Relaxed structures from a DFT study of randomly placed interstitial C atoms in WSi2 (I4/mmm); 5.8 per 100 lattice sites

They can include metastable forms, forms that only their symmetry keeps from distorting, and reference structures, such as a clean host or a free molecule. Many lattices were held, and may come from another functional. Learned potentials proposed many of the starting structures, and made any amorphous part.

A periodic cell (11 C, 126 Si and 63 W atoms), relaxed in PBEsol with the lattice free:
200
Lattice="-11.2496 4.8306 3.9383 6.4681 9.6178 8.0439 1.5292 8.0863 -12.0816" pbc="T T T"
Si 1.541 8.046 -9.423
Si 1.613 11.251 -9.397
W -3.346 9.708 -8.323
W -0.027 9.696 -8.316
W -0.088 6.443 -8.093
W 3.135 9.659 -8.001
W 0.006 12.816 -8.042
W 3.158 12.855 -8.023
C -4.599 12.94 -7.013
Si -1.794 7.909 -6.935
C -1.612 9.755 -6.873
Si -1.916 11.585 -6.929
Si -4.959 11.135 -6.831
Si -8.042 11.262 -6.79
Si 1.373 8.132 -6.729
Si 1.488 11.227 -6.708
Si 1.584 14.447 -6.692
Si 4.753 14.473 -6.733
Si -3.238 9.664 -5.731
Si -3.477 13.16 -5.482
Si -0.079 6.308 -5.418
Si -6.516 9.646 -5.444
Si -0.335 9.914 -5.358
Si -0.033 12.893 -5.385
Si -6.545 16.104 -5.372
Si 3.18 16.083 -5.382
C -2.745 7.936 -5.285
Si 3.103 9.65 -5.295
C -2.935 11.431 -5.276
Si -6.518 12.88 -5.293
Si 3.152 12.853 -5.339
C 0.082 8.137 -5.193
W -4.76 7.992 -4.429
W -1.661 14.664 -4.365
W -1.616 4.834 -4.079
W -8.084 11.257 -4.094
W 4.794 14.463 -4.059
W -4.911 17.723 -4.103
W 1.554 4.853 -4.032
W -4.807 11.16 -4.045
W 1.551 11.273 -3.991
W 4.766 11.263 -3.974
W -4.942 14.486 -4.008
W 1.574 14.465 -4.027
W 1.651 8.091 -3.792
W -1.469 8.068 -3.673
W -1.58 11.376 -3.692
C -4.964 9.301 -2.899
Si -3.242 6.439 -2.788
Si -9.701 9.675 -2.799
C -1.654 13.396 -2.796
Si -3.244 16.118 -2.849
Si -0.061 16.1 -2.81
Si 3.181 16.073 -2.784
Si -0.02 3.241 -2.718
Si -6.519 12.883 -2.7
Si 3.177 12.857 -2.697
Si 6.392 16.039 -2.713
Si -6.523 16.11 -2.733
Si 0.024 6.387 -2.571
Si -6.733 9.744 -2.613
Si 3.177 9.69 -2.604
Si -3.43 12.866 -2.554
Si 0.139 12.852 -2.55
Si -3.108 9.672 -2.53
Si 0.015 9.721 -2.513
Si -4.887 4.82 -1.516
Si -4.893 17.73 -1.454
Si -1.615 17.733 -1.482
Si 1.565 17.677 -1.501
Si 4.798 17.663 -1.491
Si -1.658 4.9 -1.373
Si -8.106 8.069 -1.424
Si 4.802 14.434 -1.383
Si 1.574 14.47 -1.381
Si -4.929 14.552 -1.372
Si 1.606 4.807 -1.313
Si -4.952 8.244 -1.333
Si 4.784 11.26 -1.278
Si -8.171 11.375 -1.335
Si -1.629 14.438 -1.263
C -3.222 20.568 -1.327
Si -1.624 7.997 -1.188
Si 1.606 8.031 -1.218
Si 1.608 11.224 -1.235
Si -4.897 11.337 -1.195
Si -1.633 11.251 -1.122
W -3.539 6.502 -0.322
W -3.245 16.224 -0.346
W -6.516 6.496 -0.165
W 3.154 16.024 -0.168
W -0.036 19.319 -0.153
W -3.182 3.222 -0.114
W -0.059 16.045 -0.118
W -3.183 22.45 -0.11
W 0.039 3.177 -0.048
W 0.123 6.367 0.023
W -6.57 9.755 -0.003
W -6.494 12.921 -0.008
W 3.199 12.858 -0.02
W 3.203 6.404 0.076
W -0.007 9.615 0.125
W 3.203 9.651 0.063
W -3.299 9.766 0.058
W 0.017 12.823 0.073
W -3.297 12.927 0.094
W -3.237 19.174 0.128
C -1.889 6.4 0.96
Si -4.869 4.836 1.055
Si -8.027 4.894 1.15
Si 1.53 17.675 1.056
Si -1.55 1.572 1.216
Si -8.083 8.067 1.227
Si -4.928 8.106 1.182
Si 4.828 14.42 1.236
Si 1.563 14.454 1.234
C -3.254 14.894 1.179
Si -1.602 17.642 1.235
Si 4.817 11.249 1.34
Si -8.097 11.273 1.339
Si -4.939 11.309 1.347
Si -4.876 17.648 1.254
Si -1.452 4.65 1.368
Si 1.632 4.776 1.36
Si 1.611 8.016 1.401
Si 1.614 11.243 1.364
Si -1.604 11.263 1.397
Si -5.041 14.446 1.42
Si -1.471 14.389 1.427
Si -1.586 8.138 1.528
Si -3.265 6.384 2.251
Si -6.414 3.218 2.474
Si -3.175 3.235 2.488
Si -6.428 6.516 2.502
Si 3.214 15.791 2.497
Si -9.619 6.419 2.571
Si -3.325 9.857 2.604
Si -0.002 16.058 2.582
Si -3.208 19.256 2.641
Si 3.21 6.399 2.73
Si 3.219 9.639 2.698
Si -6.463 9.662 2.655
Si -6.493 12.848 2.722
Si 0.031 12.806 2.705
Si 3.23 12.846 2.656
Si 6.437 12.856 2.667
Si 0.086 6.407 2.795
Si 0.056 9.626 2.753
Si -3.233 12.822 2.781
Si -3.226 15.969 2.761
C -2.991 8.075 2.886
W -4.723 4.897 3.557
W -7.992 4.836 3.844
W -8.034 8.026 3.939
W 1.622 14.442 3.917
W -4.816 17.649 3.92
W -1.601 17.647 3.921
W -4.874 8.069 4.014
W 4.814 8.051 3.983
W -4.861 11.242 4.007
W -1.592 11.217 4.011
W 1.644 11.254 4.006
W 4.832 11.274 3.983
W -4.88 14.431 4.032
W -1.555 14.417 4.009
W 1.678 8.027 4.059
W -1.387 8.033 4.174
Si -9.608 6.39 5.244
Si -3.197 6.384 5.169
Si 0.061 16.107 5.201
Si -6.522 6.647 5.348
Si -3.183 9.641 5.33
Si -6.453 9.655 5.311
Si 3.245 9.666 5.304
Si -3.201 12.849 5.312
Si 0.024 12.832 5.292
Si -6.462 12.855 5.32
Si 3.251 12.861 5.294
Si -3.201 16.045 5.293
Si 0.085 9.661 5.366
Si 4.697 8.034 6.586
Si -4.833 8.101 6.609
Si -1.569 11.234 6.637
Si -4.812 11.264 6.634
Si -4.815 14.465 6.618
Si -1.573 14.48 6.595
Si -1.483 8.057 6.667
Si 1.669 11.24 6.652
Si 4.879 11.226 6.658
W 0.023 12.842 7.907
W -3.146 12.893 7.892
W -3.207 16.108 7.931
W 0.066 9.626 7.981
W 3.293 9.604 7.976
W -3.18 9.695 7.975
Si -1.562 11.228 9.233
Si 1.656 11.244 9.219
Si -4.791 11.324 9.176
Si -4.793 14.508 9.16
Si -2.966 12.892 10.498

A periodic cell (11 C, 126 Si and 63 W atoms), relaxed in PBEsol with the lattice free:
200
Lattice="-11.2803 4.848 4.0854 6.4338 9.7111 8.1177 -1.5851 7.9486 -12.0163" pbc="T T T"
Si -3.139 9.555 -10.622
Si -1.498 7.907 -9.347
Si -1.543 11.134 -9.313
W -3.143 9.517 -8.047
W -6.383 9.565 -8.049
W 0.061 9.557 -7.985
W -3.154 12.687 -8.041
W -12.788 12.787 -7.875
W -9.622 12.784 -7.946
W 0.03 12.773 -7.939
C -3.127 7.671 -6.849
Si -4.774 11.105 -6.769
Si -1.552 11.138 -6.686
Si -8.018 11.152 -6.702
Si -4.937 7.988 -6.639
Si -1.345 8.016 -6.567
Si -11.192 11.173 -6.618
Si -11.213 14.398 -6.575
Si 1.647 14.287 -6.508
Si -6.391 9.636 -5.422
Si -6.58 12.76 -5.397
Si -3.057 12.774 -5.407
Si -3.151 6.422 -5.324
Si 0.037 6.362 -5.29
Si -9.584 9.596 -5.332
Si -3.135 9.646 -5.256
Si 0.089 9.673 -5.303
Si -9.613 12.794 -5.254
Si 0.012 12.828 -5.275
Si -9.637 16.026 -5.189
C -4.819 13.319 -5.136
Si 3.361 15.988 -5.068
Si 0.086 16.074 -5.146
W -7.877 7.923 -4.327
W -1.614 4.795 -3.953
W -4.724 7.994 -4.036
W -1.498 8.029 -3.982
W -8.018 11.146 -3.993
W -4.786 11.26 -4.042
W -1.582 11.251 -3.965
W 1.611 11.254 -3.96
W -1.582 14.468 -3.982
W -11.21 11.175 -3.904
W -8.012 14.427 -3.912
W 1.647 14.405 -3.896
W -8.057 17.649 -3.815
W 1.764 17.655 -3.754
W -4.796 17.802 -3.663
W -4.826 14.667 -3.603
Si -6.442 9.428 -2.913
Si -6.43 6.37 -2.806
C -9.177 7.955 -2.772
C 0.346 7.995 -2.773
Si -3.213 6.397 -2.672
Si -3.184 9.621 -2.699
Si 0 12.886 -2.655
Si 3.275 12.874 -2.668
Si -0.023 3.213 -2.585
Si -0.041 9.786 -2.568
Si -9.585 12.82 -2.641
Si -6.436 12.79 -2.595
Si -3.191 12.955 -2.613
Si -9.626 16.047 -2.551
Si 3.313 16.002 -2.575
Si 0.07 16.06 -2.575
Si -0.089 6.236 -2.484
Si -9.693 9.723 -2.524
Si -6.476 16.133 -2.459
Si -3.133 16.129 -2.509
Si -6.446 19.28 -2.454
Si -4.751 8.022 -1.397
Si -4.588 11.212 -1.406
Si -4.875 4.839 -1.315
Si -8.129 11.154 -1.301
Si -1.641 11.284 -1.289
Si 1.47 11.309 -1.34
Si 1.639 14.407 -1.288
Si -1.582 14.494 -1.269
Si -1.657 4.798 -1.207
Si -1.672 8.009 -1.214
Si 1.543 8.067 -1.21
C -6.574 8.546 -1.195
Si -7.966 14.513 -1.19
Si 1.653 17.629 -1.222
Si -1.556 17.681 -1.228
Si -1.501 1.646 -1.131
Si -11.361 8.015 -1.096
Si -8.354 8.046 -1.075
C 3.278 10.967 -1.079
C -6.346 11.532 -1.05
Si -4.847 14.484 -1.115
Si -8.007 17.685 -1.135
Si -4.789 17.694 -1.14
Si -4.778 20.899 -1.137
W -9.507 12.866 -0.115
W 3.302 15.867 -0.092
W -3.308 6.423 0.026
W -6.512 6.539 0.024
W -3.235 9.622 -0.024
W -0.087 9.677 0.019
W -3.166 12.922 0.032
W 0.015 12.884 0.017
W -3.211 3.232 0.075
W 0.036 3.226 0.07
W -0.099 6.366 0.089
W 3.292 12.804 0.119
W 0.07 16.04 0.058
W -6.393 16.145 0.147
W -3.164 16.084 0.122
W -3.157 19.298 0.126
W -9.773 6.409 0.189
W -9.698 9.705 0.199
W -6.348 19.287 0.194
W 3.187 9.526 0.319
W -6.452 9.855 0.422
W -6.432 13.011 0.413
Si -4.876 4.838 1.328
Si -1.636 7.999 1.336
Si -1.605 11.29 1.289
Si -1.555 17.66 1.333
Si -1.636 4.796 1.373
Si 1.595 4.825 1.4
Si -8.057 4.87 1.385
Si 1.465 8.007 1.374
Si -4.876 8.098 1.414
Si -4.693 11.339 1.375
Si 1.524 11.253 1.361
Si 1.671 14.439 1.367
Si 4.868 14.447 1.427
Si -1.56 14.494 1.359
Si -4.734 17.704 1.445
Si -8.086 8.143 1.531
Si -8.11 14.542 1.516
Si -4.782 14.497 1.489
Si -8.114 11.358 1.564
Si -3.208 9.479 2.635
Si -0.155 9.659 2.645
Si -6.45 3.226 2.68
Si -3.217 3.191 2.671
Si -3.277 6.4 2.662
Si -0.065 6.365 2.685
Si -6.467 6.464 2.739
Si -0.087 12.937 2.702
Si -3.171 13.053 2.716
Si 0.078 16.003 2.699
Si 3.146 6.442 2.769
Si -9.652 6.456 2.822
Si 3.085 9.669 2.81
Si 3.168 12.877 2.765
Si -3.172 16.045 2.77
Si -6.202 16.141 2.774
Si -6.32 19.227 2.829
Si -9.664 9.691 2.873
Si -6.452 9.746 2.94
C -3.658 11.26 2.947
Si -6.454 12.88 2.97
W 1.336 11.289 3.845
W 1.342 8.051 3.863
W -4.882 4.787 3.958
W -1.685 7.995 4.011
W -4.876 8.013 4.077
W -1.728 11.287 4.081
W -1.651 14.475 4.139
W 1.617 14.466 4.093
W -8.062 8.066 4.162
W -8.14 11.302 4.209
W 4.713 11.277 4.161
W -4.816 14.514 4.205
W -4.722 17.681 4.178
W -4.992 11.301 4.478
Si -3.241 6.27 5.158
Si -0.013 6.431 5.318
C 2.731 8.129 5.299
Si -0.063 9.706 5.338
C 2.728 11.259 5.301
Si -6.453 6.433 5.373
Si -3.26 9.571 5.446
Si -0.057 12.883 5.416
Si -6.512 9.683 5.543
Si -6.483 12.913 5.647
Si -3.256 12.921 5.555
Si 3.222 13.04 5.573
Si -3.3 15.917 5.643
Si -6.423 16.066 5.577
Si 3.523 9.696 5.818
Si -5.031 8.03 6.735
Si -1.443 8.036 6.653
Si -1.663 11.297 6.838
Si 1.681 11.314 6.909
Si -1.63 14.544 6.857
C -3.229 8.322 6.969
Si -4.861 11.301 6.976
Si -4.929 14.496 6.983
W 0.032 9.713 8.053
W -0.014 12.961 8.119
W -3.247 12.96 8.22
W -6.552 12.938 8.29
Si 1.641 11.309 9.465
Si -1.578 11.361 9.495
Si -4.859 14.521 9.609

A periodic cell (11 C, 126 Si and 63 W atoms), relaxed in PBEsol with the lattice free:
200
Lattice="-4.8781 -4.659 12.0185 -9.6671 9.6935 0.1916 -6.3769 -9.7805 -8.1508" pbc="T T T"
W -9.6 -6.532 -7.999
W -12.867 -3.279 -7.971
Si -7.968 -8.136 -6.818
Si -11.292 -4.901 -6.663
Si -14.459 -1.677 -6.649
Si -9.64 -6.511 -5.367
Si -6.378 -6.404 -5.315
Si -12.848 -3.281 -5.298
Si -12.898 -0.061 -5.303
Si -16.05 -0.033 -5.317
Si -9.66 -3.229 -5.245
W -7.944 -8.057 -4.179
W -11.233 1.432 -4.126
W -11.228 -8.099 -4.044
W -14.448 -4.859 -3.993
W -11.236 -4.901 -4.027
W -8.059 -4.826 -3.984
W -4.75 -4.805 -3.971
W -11.277 -1.658 -3.979
W -14.444 -1.648 -4.004
W -8.01 -1.629 -3.963
W -14.454 1.637 -3.959
Si -9.491 -9.648 -2.834
Si -9.649 -6.494 -2.756
Si -6.38 -6.424 -2.777
Si -12.819 -6.461 -2.652
Si -16.023 -3.258 -2.696
Si -12.851 -3.276 -2.673
Si -3.168 -3.255 -2.658
Si -9.679 -3.241 -2.671
Si -6.429 -3.246 -2.667
Si -6.371 -0.062 -2.692
Si -15.994 -0.03 -2.745
Si -9.701 -0.039 -2.685
Si -9.276 3.172 -2.721
Si -12.827 0.02 -2.646
C -11.086 2.883 -2.633
Si -12.953 3.266 -2.462
Si -7.969 -7.909 -1.558
Si -11.262 -8.094 -1.351
Si -11.235 -4.903 -1.375
Si -8.063 -4.877 -1.397
Si -4.814 -4.82 -1.357
Si -17.601 -1.791 -1.391
Si -7.97 1.377 -1.433
C -8.354 -9.701 -1.293
Si -14.497 -4.886 -1.349
Si -14.423 -1.637 -1.344
Si -11.345 -1.624 -1.299
Si -8.071 -1.63 -1.349
Si -4.808 -1.644 -1.342
Si -1.595 -1.612 -1.325
Si -14.507 1.643 -1.311
Si -4.829 1.624 -1.288
Si -8.048 5.004 -1.21
Si -11.191 1.796 -1.099
C -8.358 3.179 -1.066
Si -11.246 4.868 -1.047
W -9.676 -6.521 -0.104
W -6.418 -6.517 -0.139
W -12.87 -3.471 -0.11
W -6.492 -3.294 -0.062
W -12.88 0.266 -0.067
W -9.668 -3.26 0.003
W -16.069 -3.224 0.023
W -3.182 -3.218 -0.044
W -9.705 0.004 -0.043
W -6.395 -0.047 -0.032
W -3.239 0.022 0.028
W -9.79 -9.674 0.132
W -12.879 -6.489 0.066
W -16.097 0.007 0.067
W -6.458 3.228 0.107
W -12.913 3.324 0.18
W -9.645 6.476 0.171
W -9.738 3.3 0.442
C -12.781 -1.609 0.744
Si -11.239 -11.386 1.199
Si -8.041 -8.087 1.179
Si -8.075 -4.969 1.172
Si -4.851 -4.841 1.193
Si -4.838 -1.708 1.248
Si -8.06 -1.635 1.202
Si -11.309 -8.053 1.311
Si -14.482 -4.875 1.342
Si -17.686 -4.816 1.348
Si -11.255 -4.843 1.316
Si -14.559 -1.571 1.334
Si -1.601 -1.554 1.298
Si -8.052 1.517 1.322
Si -14.356 -8.125 1.441
Si -17.693 -1.623 1.393
Si -11.084 -1.634 1.41
Si -14.496 1.643 1.37
Si -4.848 1.657 1.384
Si -11.307 1.702 1.492
Si -11.286 4.908 1.544
Si -8.055 4.914 1.542
Si -12.729 -9.8 2.513
Si -6.276 -6.428 2.503
Si -9.606 -9.648 2.629
Si -9.837 -6.488 2.567
Si -6.654 -3.23 2.57
Si -3.083 -3.188 2.571
Si -6.241 -0.024 2.649
Si -12.899 -6.425 2.738
Si -12.84 -3.289 2.686
Si -19.262 -3.195 2.695
Si -16.056 -3.224 2.676
Si -9.634 -3.209 2.726
Si -16.071 0.128 2.726
Si -9.851 0.071 2.667
Si -3.207 0.062 2.694
Si -16.085 -6.347 2.816
C -8.059 -6.024 2.801
C -4.871 -2.802 2.849
Si -12.891 0.178 2.762
Si -12.891 3.345 2.833
Si -6.48 3.255 2.831
Si -9.662 6.517 2.847
C -14.501 -9.392 2.862
C -8.044 0.422 2.851
Si -9.671 3.299 2.915
W -11.24 -11.416 3.706
W -14.342 -1.545 3.819
W -11.273 -8.066 3.991
W -8.04 -7.956 3.995
W -11.236 -4.836 4.03
W -17.724 -4.747 4.036
W -4.872 -4.737 3.982
W -11.26 -1.563 3.992
W -17.659 -1.522 4.031
W -8.026 -1.471 4.033
W -14.472 -4.748 4.051
W -11.312 1.698 4.131
W -14.529 1.752 4.13
W -11.254 8.114 4.128
W -14.496 -7.851 4.233
W -8.038 -4.565 4.229
W -11.335 4.963 4.191
W -4.811 -1.345 4.288
W -8.074 1.835 4.336
C -11.194 -9.986 5.152
C -15.812 -1.454 5.216
Si -6.419 -6.296 5.345
Si -12.878 -3.158 5.307
Si -3.23 -3.116 5.343
Si -9.443 -9.485 5.425
Si -12.854 -6.357 5.4
Si -9.664 -6.357 5.366
Si -16.137 -6.337 5.407
Si -16.133 -3.303 5.409
Si -19.31 -3.124 5.361
Si -9.692 -3.092 5.372
Si -6.426 -3.042 5.413
Si -12.905 0.082 5.372
Si -9.715 0.079 5.375
Si -12.98 -9.494 5.468
Si -6.455 0.149 5.473
Si -9.727 3.342 5.505
Si -12.926 3.359 5.469
Si -16.137 0.338 5.577
Si -11.32 -1.533 6.643
Si -8.059 -7.886 6.743
Si -14.484 -4.752 6.692
Si -11.25 -4.748 6.687
Si -8.059 -4.713 6.745
Si -4.856 -4.701 6.676
Si -14.497 -1.514 6.679
Si -8.048 -1.522 6.681
Si -11.31 1.74 6.747
Si -11.287 -7.877 6.799
Si -4.833 -1.468 6.795
Si -8.069 1.726 6.831
Si -14.502 1.757 6.844
Si -11.318 4.943 6.833
Si -17.79 -1.474 6.862
W -9.705 -0.046 7.863
W -9.659 -6.313 8.029
W -6.448 -6.339 8.014
W -12.871 -3.144 7.963
W -9.695 -3.135 8.015
W -6.454 -3.14 8.023
W -12.881 0.184 8.045
W -6.495 0.078 8.088
W -9.747 3.395 8.108
W -16.122 0.142 8.178
W -12.927 3.371 8.16
W -12.882 6.556 8.169
C -9.768 1.512 9.217
Si -4.858 -4.713 9.318
Si -8.101 -1.554 9.266
Si -11.213 -1.499 9.26
Si -8.084 -4.701 9.353
Si -14.546 1.747 9.491
Si -11.526 1.889 9.532
Si -9.907 0.218 10.647
Si -6.528 -3.104 10.682
Si -12.961 3.448 10.887
W -14.542 5.011 12.193
